Relaxed structures: amorphous SiO2/HfO2 with an oxide layer of 50% Ga and 50% Ge

Each slab has the added oxide between SiO2 below and HfO2 above. Learned potentials melted, quenched and relaxed it. DFT then relaxed only its middle, for up to 12 steps.

A slab (Ga4Ge4Hf24O110Si24), relaxed in r2SCAN:
166
Lattice="10.5 0 0 0 10.5 0 0 0 29" pbc="T T F"
O 5.556 5.339 5.327
O 2.915 6.08 5.354
O 4.749 7.971 5.448
O 3.831 10.454 5.367
O 6.627 9.704 5.471
O 1.243 9.675 5.602
Si 4.431 6.442 5.833
O 7.293 3.114 5.88
O 9.223 9.119 5.87
Si 5.069 9.499 5.907
O 1.045 4.351 5.988
O 0.517 7.113 5.986
Si 2.395 0.167 6.165
O 1.891 1.73 6.22
Si 1.555 5.878 6.244
O 9.864 2.401 6.291
Si 6.113 4.17 6.326
Si 0.204 8.68 6.378
Si 7.862 9.688 6.548
Si 0.844 2.901 6.724
O 4.822 3.277 6.798
Si 8.362 2.306 6.857
O 8.015 0.734 7.036
O 4.457 6.346 7.447
O 5.171 9.845 7.506
O 6.718 4.893 7.665
O 2.683 10.059 7.652
O 1.917 5.953 7.825
O 7.599 8.615 7.763
O 0.293 8.938 7.985
O 8.348 3.036 8.328
O 0.941 3.118 8.338
Si 4.509 2.993 8.378
Si 3.371 5.82 8.51
Si 4.021 10.445 8.487
O 3.85 1.557 8.577
Si 7.117 3.914 8.908
O 3.652 4.265 8.927
O 5.888 2.93 9.232
Si 7.616 8.718 9.371
Si 0.164 8.923 9.581
Si 0.539 3.246 9.872
O 3.146 6.635 9.877
O 6.977 7.346 9.891
O 6.808 10.024 9.936
O 9.101 8.923 9.969
O 4.262 9.783 9.97
O 0.236 4.807 10.196
O 7.628 4.802 10.159
O 0.796 7.546 10.154
O 9.927 2.099 10.329
O 0.836 10.25 10.259
O 1.715 2.434 10.748
O 5.24 5.511 10.777
Si 6.732 6.01 10.785
Si 0.617 1.18 11.017
Si 0.53 6.193 10.985
Si 5.57 9.957 10.964
Ga 3.66 6.066 11.508
O 5.18 0.766 11.851
O 9.8 6.661 11.952
O 1.649 5.718 12.132
O 6.062 8.861 12.091
O 7.115 6.424 12.313
O 0.567 0.967 12.597
O 3.465 7.739 12.669
Si 6.881 7.829 13.059
O 4.245 5.416 13.211
O 2.994 10.468 13.246
Si 4.474 0.844 13.3
Si 9.86 7.523 13.322
O 0.636 8.592 13.327
O 9.867 3.749 13.427
O 3.758 2.274 13.627
Ga 0.738 4.917 13.63
O 8.41 8.249 13.555
Ge 2.356 8.835 13.558
Hf 1.709 1.717 14.013
Ge 4.242 6.934 14.234
O 5.881 7.597 14.343
O 2.011 3.824 14.427
O 5.423 0.375 14.468
Ga 3.927 4.103 14.531
O 10.193 6.36 14.451
O 7.849 2.233 14.627
Si 9.237 3.01 14.733
O 10.444 1.914 15.078
O 3.045 8.224 15.061
O 5.471 3.646 15.452
O 1.786 0.495 15.59
O 3.738 5.864 15.576
Hf 6.727 1.001 15.811
O 9.281 3.99 16.048
O 7.339 9.702 16.274
O 7.252 6.043 16.368
Ge 0.324 0.812 16.572
Hf 9.551 6.206 16.574
Ge 6.246 4.613 16.71
O 0.902 6.93 16.761
O 8.962 1.124 16.923
Ga 6.859 7.961 16.905
Hf 2.839 7.157 17.009
O 8.756 7.845 17.313
O 5.011 7.948 17.255
O 5.647 1.272 17.427
O 0.17 9.783 17.525
O 0.62 2.101 17.802
O 7.178 3.526 17.76
O 4.993 5.132 17.789
Hf 9.068 2.972 18.076
O 9.779 5.016 18.191
Hf 8.597 9.979 18.238
O 2.458 5.795 18.496
O 2.847 8.48 18.531
O 6.903 8.957 18.756
O 7.963 1.394 19.13
Hf 4.945 8.678 19.162
Hf 5.991 1.655 19.331
Hf 1.023 9.011 19.397
Hf 4.088 5.01 19.454
Hf 0.778 5.22 19.492
O 2.048 0.16 19.715
Hf 1.429 1.982 19.681
O 2.38 3.696 19.739
O 4.903 0.056 19.933
O 10.199 3.283 19.922
O 0.204 7.064 19.889
O 9.832 10.097 19.897
O 4.985 3.286 19.953
O 4.667 6.878 20.009
O 0.875 1.674 21.621
O 6.125 1.674 21.619
O 0.876 5.175 21.623
O 6.126 5.176 21.621
O 0.879 8.669 21.626
O 6.127 8.672 21.622
O 3.598 1.682 21.815
O 8.848 1.673 21.814
O 3.597 5.185 21.817
O 8.849 5.178 21.817
O 3.598 8.68 21.817
O 8.85 8.674 21.817
Hf 4.713 3.433 22.103
Hf 9.963 3.426 22.104
Hf 4.716 6.931 22.105
Hf 9.967 6.926 22.109
Hf 4.713 10.43 22.103
Hf 9.964 10.425 22.104
Hf 2.128 1.681 23.205
Hf 7.376 1.674 23.204
Hf 2.128 5.181 23.209
Hf 7.378 5.175 23.206
Hf 2.131 8.679 23.21
Hf 7.379 8.674 23.206
O 0.832 3.431 23.579
O 3.274 3.432 23.629
O 6.082 3.429 23.578
O 8.523 3.423 23.627
O 0.837 6.925 23.584
O 3.28 6.933 23.636
O 6.086 6.926 23.579
O 8.528 6.926 23.634
O 0.832 10.431 23.579
O 3.274 10.432 23.628
O 6.081 10.429 23.578
O 8.523 10.424 23.628

A slab (Ga4Ge4Hf24O110Si24), relaxed in r2SCAN:
166
Lattice="10.5 0 0 0 10.5 0 0 0 29" pbc="T T F"
O 7.792 6.409 5.391
O 9.318 0.576 5.505
O 6.5 4.325 5.544
O 5.131 6.697 5.499
O 0.735 9.336 5.529
O 4.4 3.028 5.581
O 9.634 3.344 5.675
O 7.236 1.981 5.83
O 1.735 3.892 5.766
O 2.828 7.731 5.788
O 10.344 5.91 5.882
Si 6.416 5.857 5.966
Si 5.953 2.95 6.146
O 9.013 8.357 6.145
Si 8.843 1.992 6.165
Si 9.833 9.723 6.241
Si 0.259 4.372 6.286
Si 9.035 6.769 6.347
Si 2.049 9.017 6.386
Si 3.193 3.701 6.494
O 2.794 10.474 6.494
Si 3.943 6.858 6.602
O 3.531 5.275 6.975
O 3.059 2.506 7.617
O 6.294 5.914 7.595
O 9.304 1.963 7.734
O 5.747 2.725 7.735
Si 2.815 0.906 7.846
O 4.352 7.884 7.838
O 9.842 10.011 7.841
O 0.318 4.396 7.913
O 8.743 6.346 7.919
O 1.593 8.544 7.869
O 1.346 0.961 8.537
Si 10.226 0.905 8.568
O 3.918 0.04 8.732
Si 7.461 5.685 8.697
O 7.516 4.09 9.014
Si 4.246 8.956 9.088
Si 6.317 2.998 9.21
Si 0.924 4.847 9.382
O 1.163 6.44 9.495
Ge 1.368 8.157 9.561
O 5.722 8.855 9.793
O 7.004 1.688 9.921
O 2.307 4.093 9.873
O 9.749 1.255 10.029
O 5.011 3.551 9.974
O 6.94 6.435 10.013
O 3.014 8.514 10.11
O 10.217 4.541 10.437
O 0.051 8.946 10.475
Si 3.556 3.403 10.694
Si 8.351 1.485 10.815
Si 6.574 7.827 10.755
O 3.297 1.845 11.045
O 8.063 8.267 11.236
O 8.489 2.872 11.644
Si 9.317 9.228 11.594
O 8.458 0.147 11.709
Si 9.858 3.72 11.762
O 0.546 2.641 11.99
O 5.563 7.571 11.987
O 3.819 4.191 12.105
Ga 3.509 0.875 12.539
O 4.468 9.894 12.78
O 3.021 7.684 12.94
Si 4.575 8.307 13.042
O 9.769 4.603 13.103
O 9.998 9.05 13.052
O 1.754 0.687 13.307
Si 0.907 2.077 13.435
Si 4.607 3.812 13.464
O 6.199 3.985 13.528
O 4.252 2.191 13.81
O 0.735 6.427 13.988
O 1.699 3.201 14.22
O 10.082 1.525 14.262
Ga 0.214 10.112 14.322
Si 9.841 5.579 14.391
Ge 2.047 7.562 14.352
O 5.102 7.885 14.5
O 3.929 4.758 14.61
O 8.343 6.02 14.691
Ga 7.219 4.535 14.92
O 1.548 9.03 15.105
Hf 1.998 4.752 15.33
O 8.508 3.312 15.626
Ga 4.848 6.572 15.696
O 2.789 6.702 15.733
Hf 4.016 1.624 15.831
O 10.463 4.999 15.819
O 5.177 0.118 15.989
Ge 9.264 1.686 16.015
O 9.98 10.407 16.044
O 6.069 5.244 16.207
O 2.357 0.774 16.363
O 2.322 3.624 16.835
O 8.058 0.964 17.128
O 4.786 2.807 17.101
Hf 1.891 9.588 17.214
O 10.329 2.46 17.299
O 5.07 7.462 17.296
O 0.216 8.253 17.518
Hf 9.31 4.288 17.607
Hf 5.605 9.59 17.599
O 7.516 8.694 17.684
O 7.466 3.62 17.902
Hf 9.213 9.774 17.943
Hf 5.587 4.314 18.11
O 3.607 9.245 18.103
Ge 2.224 4.267 18.437
O 0.741 5.208 18.441
O 3.612 5.295 18.538
O 8.87 6.071 18.487
O 0.793 0.018 18.559
O 6.044 0.503 18.846
Hf 7.332 1.891 19.14
Hf 0.242 7.087 19.138
Hf 4.083 7.294 19.107
Hf 7.362 7.266 19.196
Hf 0.24 1.774 19.287
O 5.902 5.95 19.299
O 9.027 0.642 19.451
O 2.109 7.727 19.509
O 1.965 3.016 19.589
O 9.324 3.263 19.574
O 5.786 3.155 19.717
O 9.191 8.383 19.673
O 5.676 8.473 19.663
O 0.422 1.936 21.324
O 3.919 1.937 21.324
O 7.42 1.938 21.326
O 0.422 7.188 21.316
O 3.923 7.189 21.316
O 7.424 7.189 21.317
O 0.422 4.463 21.514
O 3.919 4.463 21.511
O 7.421 4.465 21.513
O 0.422 9.715 21.514
O 3.927 9.716 21.513
O 7.425 9.717 21.51
Hf 2.17 3.346 21.806
Hf 5.67 3.349 21.803
Hf 9.171 3.348 21.805
Hf 2.174 8.6 21.796
Hf 5.675 8.6 21.797
Hf 9.172 8.6 21.799
Hf 0.423 0.683 22.907
Hf 3.925 0.683 22.907
Hf 7.424 0.684 22.907
Hf 0.423 5.936 22.901
Hf 3.921 5.936 22.899
Hf 7.422 5.936 22.901
O 2.17 1.976 23.282
O 5.668 1.981 23.28
O 9.174 1.979 23.28
O 2.173 4.786 23.331
O 5.67 4.79 23.325
O 9.171 4.788 23.328
O 2.171 7.229 23.269
O 5.672 7.231 23.271
O 9.175 7.229 23.273
O 2.175 10.034 23.326
O 5.677 10.037 23.329
O 9.171 10.035 23.331

A slab (Ga4Ge4Hf24O110Si24), relaxed in r2SCAN:
166
Lattice="10.5 0 0 0 10.5 0 0 0 29" pbc="T T F"
O 3.676 7.601 5.284
O 3.082 10.198 5.417
O 5.307 5.463 5.499
O 2.122 2.226 5.58
O 2.661 4.949 5.574
O 0.123 4.007 5.775
O 5.762 9.239 5.79
Si 3.829 6.07 5.881
O 0.396 0.261 6.008
O 7.866 4.524 6.032
O 7.292 7.121 6.024
Si 4.127 9.036 5.963
O 8.884 2.026 6.133
Si 1.704 3.715 6.137
O 8.358 9.813 6.087
Si 1.979 0.696 6.156
Si 6.698 5.622 6.38
Si 9.169 3.607 6.458
Si 7.172 8.71 6.456
Si 9.377 0.523 6.586
O 3.804 6.419 7.464
O 4.008 9.13 7.579
O 1.901 3.538 7.74
O 2.336 0.606 7.751
O 6.119 5.39 7.931
O 9.402 3.874 8.043
O 7.287 8.563 8.09
O 9.405 0.626 8.213
O 8.967 6.445 8.327
Si 3.455 10.267 8.575
Si 4.685 5.792 8.655
Si 9.754 5.168 8.948
O 0.86 5.498 9
Si 8.414 7.812 9.001
O 4.608 0.813 9.098
Si 2.037 4.377 9.16
O 3.628 4.713 9.276
O 9.633 8.805 9.351
Si 9.794 10.402 9.59
O 2.876 9.345 9.773
O 5.108 6.729 9.894
O 0.795 0.301 10.021
O 6.824 1.619 10.155
O 7.604 7.418 10.38
Si 5.344 1.047 10.506
O 9.465 5.101 10.536
O 1.621 3.794 10.646
O 6.909 4.875 10.677
Si 6.387 6.438 10.836
Si 1.836 9.896 10.844
O 8.936 0.364 10.871
Si 7.943 1.546 11.319
O 4.543 2.146 11.318
O 5.488 10.135 11.38
Si 8.299 4.518 11.468
O 8.655 2.955 11.553
O 0.968 8.784 11.658
O 2.717 0.212 11.92
Si 1.868 3.867 12.259
O 5.933 6.453 12.402
O 3.365 4.342 12.562
O 7.262 1.165 12.737
O 1.446 2.356 12.745
Ga 4.613 3.102 12.795
O 8.143 5.204 12.948
Ge 6.345 10.179 12.909
O 7.418 8.8 13.091
Si 2.289 1.086 13.201
Ge 0.889 8.896 13.377
O 6.03 3.853 13.526
O 1.117 4.753 13.46
Si 6.578 5.374 13.473
O 2.219 7.905 13.942
O 1.327 0.019 14.027
O 3.618 1.727 13.975
O 9.947 8.238 14.066
Ge 8.381 8.896 14.531
O 5.627 10.243 14.473
O 8.631 0.094 14.914
O 6.332 5.987 14.955
Ge 1.796 4.649 15.106
Ga 4.647 0.934 15.371
Si 2.133 7.521 15.494
O 3.572 4.607 15.647
O 1.299 6.196 15.787
Ga 4.825 6.009 15.894
O 0.893 3.461 15.995
O 7.76 8.188 15.997
O 3.34 10.326 15.986
O 3.66 7.515 16.101
O 1.203 8.711 16.221
Ga 9.443 0.484 16.399
O 0.71 0.798 16.534
Si 1.877 10.223 16.509
O 5.147 1.947 16.808
O 9.089 1.845 17.605
O 5.57 6.806 17.619
O 9.238 9.693 17.847
Hf 0.603 3.094 17.92
O 5.85 4.202 17.925
Hf 7.526 8.18 17.921
O 2.356 1.946 17.982
Hf 3.985 3.116 18.019
O 9.22 4.319 17.968
O 2.292 4.411 18.021
O 9.355 7.13 17.997
O 5.765 9.415 17.972
O 2.178 9.77 18.11
Hf 7.58 3.182 18.197
O 2.211 7.237 18.213
Hf 4.046 8.17 18.193
Hf 0.468 8.226 18.421
O 7.334 1.549 19.379
Hf 5.738 5.609 19.442
Hf 5.76 0.218 19.498
Hf 9.212 0.449 19.477
Hf 2.34 0.66 19.545
O 0.427 1.546 19.502
O 4.254 1.596 19.482
Hf 2.246 5.675 19.531
Hf 9.279 5.68 19.475
O 7.419 6.744 19.477
O 4.121 6.831 19.712
O 7.53 4.221 19.933
O 0.509 4.271 19.865
O 4.046 4.266 19.89
O 0.471 6.797 19.878
O 3.984 9.544 19.905
O 7.561 9.515 19.888
O 0.358 9.53 19.96
O 2.252 0.154 21.587
O 5.752 0.156 21.581
O 9.243 0.156 21.584
O 2.254 5.405 21.591
O 5.757 5.408 21.593
O 9.246 5.406 21.595
O 2.257 2.877 21.78
O 5.754 2.879 21.785
O 9.252 2.88 21.783
O 2.256 8.126 21.783
O 5.758 8.126 21.786
O 9.255 8.126 21.783
Hf 0.505 3.993 22.072
Hf 4.005 3.993 22.074
Hf 7.503 3.996 22.077
Hf 0.504 9.241 22.068
Hf 4.008 9.24 22.067
Hf 7.505 9.242 22.067
Hf 2.255 1.404 23.17
Hf 5.753 1.402 23.17
Hf 9.251 1.405 23.169
Hf 2.256 6.656 23.175
Hf 5.757 6.655 23.18
Hf 9.254 6.656 23.179
O 0.497 0.109 23.54
O 4.007 0.106 23.54
O 7.5 0.109 23.541
O 0.506 5.359 23.547
O 4.005 5.358 23.549
O 0.506 2.549 23.592
O 4.002 2.549 23.599
O 7.503 2.551 23.599
O 7.502 5.359 23.557
O 0.505 7.802 23.598
O 4.006 7.801 23.597
O 7.508 7.804 23.602

A slab (Ga4Ge4Hf24O110Si24), relaxed in r2SCAN:
166
Lattice="10.5 0 0 0 10.5 0 0 0 29" pbc="T T F"
O 2.317 4.683 5.216
O 4.77 3.497 5.409
O 10.159 4.002 5.378
O 4.715 6.122 5.487
O 7.372 3.883 5.768
Si 3.841 4.795 5.808
O 1.594 2.268 5.99
Si 1.159 3.825 6.005
O 6.919 7.622 6.02
O 6.469 1.469 6.242
Si 6.066 3.047 6.293
Si 8.874 3.632 6.33
O 2.811 0.039 6.362
O 8.157 9.908 6.363
Si 5.41 7.195 6.497
O 8.982 2.022 6.623
O 4.389 8.449 6.565
O 9.612 7.793 6.777
Si 7.846 0.887 6.919
Si 8.081 8.376 6.904
Si 2.26 1.358 7.139
Si 3.17 9.232 7.255
O 3.602 4.779 7.407
O 1.856 8.238 7.422
O 1.033 4.197 7.591
O 8.996 4.578 7.653
O 5.712 3.369 7.864
Si 0.318 7.854 7.898
O 3.384 2.216 7.951
O 5.585 6.609 8.012
O 1.217 0.791 8.241
Si 4.162 3.597 8.35
O 7.768 0.681 8.505
Si 10.361 4.846 8.505
O 7.567 8.204 8.463
O 3.718 9.927 8.632
O 0.245 6.421 8.671
O 10.392 9.069 8.874
Si 6.291 7.599 9.197
Si 0.542 10.427 9.429
O 7.196 4.761 9.663
O 5.609 8.946 9.733
O 4.039 3.993 9.853
O 9.91 0.863 10.041
Si 8.312 0.987 9.995
O 9.983 4.268 9.97
Si 4.322 9.773 10.135
O 8.01 2.512 10.344
Si 8.444 4.027 10.441
O 6.621 6.978 10.653
O 1.439 9.909 10.665
O 4.555 0.744 10.791
Si 6.734 5.448 11.079
O 7.712 0.171 11.273
O 3.58 8.914 11.33
Si 3.965 4.324 11.407
O 2.611 5.175 11.579
O 5.359 5.04 11.802
O 8.068 4.838 11.851
Si 2.055 9.027 11.883
Si 4.637 1.535 12.22
O 3.836 2.933 12.18
O 1.601 7.522 12.303
O 6.163 1.813 12.607
Si 7.571 0.988 12.697
O 8.819 1.985 12.872
Ge 2.215 6.059 13.02
O 1.58 9.838 13.231
O 3.86 0.745 13.429
O 1.311 2.291 13.595
Ge 2.174 0.838 13.885
O 0.915 5.335 13.941
O 3.661 5.648 13.945
O 7.466 0.058 13.993
Ga 10.074 2.47 13.993
O 9.504 3.877 15.114
O 3.676 8.062 15.051
O 9.29 6.733 15.174
Ge 10.37 5.432 15.324
Ge 4.291 6.485 15.353
O 1.935 0.512 15.687
O 9.924 1.454 15.691
O 4.965 10.413 15.732
Hf 6.849 0.146 15.851
O 5.94 6.43 15.958
O 6.942 2.304 16.287
Ga 8.736 2.743 16.515
O 7.627 9.004 16.459
Hf 3.481 9.388 16.471
Ga 8.64 7.55 16.625
Si 0.765 1.224 16.657
O 0.683 5.388 16.916
O 3.691 5.819 16.916
O 1.743 8.24 16.95
O 1.181 2.648 17.272
Ga 2.076 6.47 17.568
O 0.196 0.365 17.903
O 9.02 3.93 17.871
O 7.878 6.392 17.937
O 4.41 8.202 17.914
Hf 5.865 6.457 17.985
O 9.839 7.991 18.005
O 2.771 0.005 18.113
O 5.977 0.325 18.079
O 8.305 1.367 18.108
Hf 6.467 2.341 18.322
Hf 0.519 3.928 18.645
O 6.1 4.405 18.579
Hf 0.938 9.143 18.628
O 2.315 4.861 18.919
O 6.661 8.21 19.028
O 4.619 2.37 19.23
Si 6.202 9.745 19.249
O 1.969 7.359 19.314
Hf 8.763 7.56 19.639
Hf 8.23 4.536 19.699
O 9.864 5.722 19.723
Hf 3.3 0.898 19.774
Hf 9.153 0.903 19.816
Hf 3.882 4.215 19.825
O 4.524 6.189 19.789
Hf 3.732 8.038 19.839
O 10.07 2.724 19.933
O 9.879 9.462 20.001
O 4.794 9.846 20.116
O 7.371 2.654 20.195
O 2.337 2.665 20.264
O 2.146 9.701 20.338
O 7.388 10.19 20.254
O 7.312 6.171 20.378
O 3.321 0.945 21.91
O 8.572 0.938 21.918
O 3.319 4.447 21.914
O 8.57 4.444 21.917
O 8.566 7.943 21.916
O 3.314 7.954 21.912
O 0.795 0.946 22.105
O 6.046 0.945 22.11
O 0.793 4.447 22.106
O 6.046 4.445 22.111
O 0.79 7.947 22.105
O 6.041 7.945 22.108
Hf 1.911 2.696 22.395
Hf 7.161 2.694 22.403
Hf 1.908 6.199 22.396
Hf 7.158 6.197 22.402
Hf 1.91 9.697 22.394
Hf 7.159 9.695 22.401
Hf 4.574 0.944 23.495
Hf 9.829 0.942 23.497
Hf 4.574 4.444 23.498
Hf 9.826 4.444 23.498
Hf 4.571 7.947 23.496
Hf 9.824 7.945 23.498
O 0.475 2.694 23.918
O 3.282 2.697 23.867
O 5.723 2.694 23.924
O 8.535 2.697 23.873
O 0.473 6.196 23.921
O 3.279 6.201 23.867
O 5.719 6.196 23.924
O 8.532 6.197 23.872
O 0.474 9.695 23.921
O 3.281 9.701 23.867
O 5.722 9.693 23.923
O 8.532 9.694 23.874

A slab (Ga4Ge4Hf24O110Si24), relaxed in r2SCAN:
166
Lattice="10.5 0 0 0 10.5 0 0 0 29" pbc="T T F"
O 1.498 8.148 5.186
O 4.139 8.991 5.315
O 9.318 9.075 5.287
O 3.448 6.298 5.606
O 6.758 9.815 5.555
Si 2.994 7.885 5.789
Si 0.307 8.926 5.977
O 0.81 10.486 6.08
Si 5.265 9.789 6.241
Si 8.231 9.89 6.214
O 5.073 0.924 6.416
O 8.931 0.849 6.605
O 4.364 3.748 6.646
O 0.397 2.699 6.858
Si 3.603 5.219 6.866
Si 0.012 1.104 6.968
Si 4.455 2.186 7.253
O 2.082 4.79 7.297
O 2.825 8.132 7.396
O 10.45 8.149 7.395
O 2.952 1.601 7.451
O 5.263 8.869 7.619
O 8.076 9.159 7.647
Si 1.056 3.74 7.966
O 4.382 6.175 7.974
O 8.307 6.559 8.066
Si 9.045 8.014 8.225
Si 4.171 7.804 8.255
O 0.596 0.721 8.466
O 8.119 2.33 8.565
O 5.297 2.321 8.652
Si 2.056 1.378 8.784
O 6.665 4.502 8.767
O 10.365 4.466 8.773
Si 6.688 2.94 9.137
O 1.794 2.943 9.183
Si 7.545 5.758 9.257
O 4.04 8.111 9.834
O 9.233 8.01 9.882
O 2.872 0.752 10.006
Si 8.547 1.916 10.105
O 6.882 6.944 10.195
O 8.908 0.374 10.278
Si 9.958 4.337 10.316
O 8.53 5.058 10.337
O 7.066 2.422 10.654
O 9.77 2.777 10.707
O 2.416 6.566 11.132
Si 8.109 7.629 11.064
O 0.413 5.035 11.348
Si 3.323 7.881 11.267
Ga 3.251 1.572 11.544
O 2.409 9.144 11.685
O 4.604 2.635 11.79
O 7.911 9.051 11.808
Si 8.959 10.276 11.779
Si 1.398 5.931 12.22
O 10.469 9.911 12.206
O 8.419 6.668 12.339
O 6.451 4.469 12.398
O 4.332 7.685 12.517
O 8.412 0.915 12.748
Si 1.498 9.998 12.696
O 2.167 0.962 12.837
Si 5.488 3.28 12.998
O 0.591 7.145 12.973
Ge 7.743 5.32 13.197
O 2.15 5.017 13.28
O 9.092 4.312 13.662
O 6.369 2.15 13.783
O 6.439 7.974 13.938
Si 4.86 8.035 13.996
Si 7.668 1.253 14.148
O 4.508 3.929 14.085
O 1.511 9.407 14.266
O 4.355 9.482 14.545
Ge 0.54 7.893 14.551
O 7.172 5.73 14.79
O 8.738 2.066 15.029
Ga 1.629 4.807 14.963
Ga 7.697 8.718 15.035
O 7.282 10.453 14.975
Si 9.388 3.533 15.075
O 9.473 8.232 15.143
O 0.482 3.466 15.243
O 4.317 6.932 15.181
O 1.504 6.697 15.508
Ga 4.158 3.376 15.734
Hf 3.272 10.322 15.885
O 3.577 1.707 15.967
Hf 6.113 6.185 16.282
O 8.802 4.214 16.419
O 2.734 4.405 16.378
Ge 2.984 7.192 16.644
O 6.867 8.095 16.634
O 5.555 4.184 16.67
O 2.368 8.808 16.76
O 4.612 7.207 17.622
O 4.375 10.247 17.786
O 10.396 0.224 18.025
O 7.557 0.04 18.122
O 0.293 5.394 18.126
O 7.194 5.601 18.085
O 2.382 6.373 18.099
Hf 9.158 4.313 18.331
Hf 5.96 8.983 18.278
Hf 1.969 4.146 18.357
Hf 5.819 3.951 18.653
Ge 9.163 9.597 18.687
O 3.942 4.503 18.781
O 2.455 2.108 18.852
O 0.103 3.012 18.927
O 10.264 8.264 18.976
O 7.723 3.009 19.091
O 7.822 8.411 19.155
O 5.375 2.151 19.369
Hf 3.851 0.786 19.517
Hf 0.628 1.179 19.569
Hf 7.222 1.194 19.736
Hf 3.855 6.489 19.66
Hf 0.768 6.77 19.673
O 5.55 7.703 19.803
Hf 7.348 6.624 19.861
O 9.078 5.504 20.123
O 5.694 10.31 20.134
O 9.143 0.189 20.207
O 2.028 5.064 20.227
O 2.413 7.718 20.177
O 2.154 10.476 20.216
O 5.813 5.208 20.258
O 0.423 1.14 21.856
O 3.908 1.132 21.85
O 7.428 1.134 21.855
O 0.425 6.389 21.85
O 3.925 6.385 21.854
O 7.406 6.388 21.855
O 3.917 3.856 22.037
O 7.413 3.862 22.043
O 0.423 9.112 22.043
O 3.921 9.108 22.045
O 0.419 3.866 22.053
O 7.425 9.112 22.053
Hf 2.171 4.979 22.334
Hf 5.663 4.981 22.338
Hf 9.166 4.977 22.336
Hf 2.172 10.23 22.336
Hf 5.671 10.223 22.334
Hf 9.175 10.231 22.342
Hf 0.419 2.393 23.439
Hf 3.915 2.392 23.431
Hf 7.416 2.395 23.433
Hf 0.423 7.645 23.433
Hf 3.92 7.641 23.438
Hf 7.42 7.641 23.439
O 2.167 1.101 23.811
O 5.666 1.101 23.798
O 9.173 1.103 23.813
O 5.666 6.349 23.816
O 2.173 6.352 23.805
O 9.168 6.352 23.802
O 2.173 3.544 23.862
O 5.663 3.542 23.862
O 9.162 3.542 23.861
O 2.171 8.794 23.863
O 5.67 8.791 23.865
O 9.175 8.792 23.865
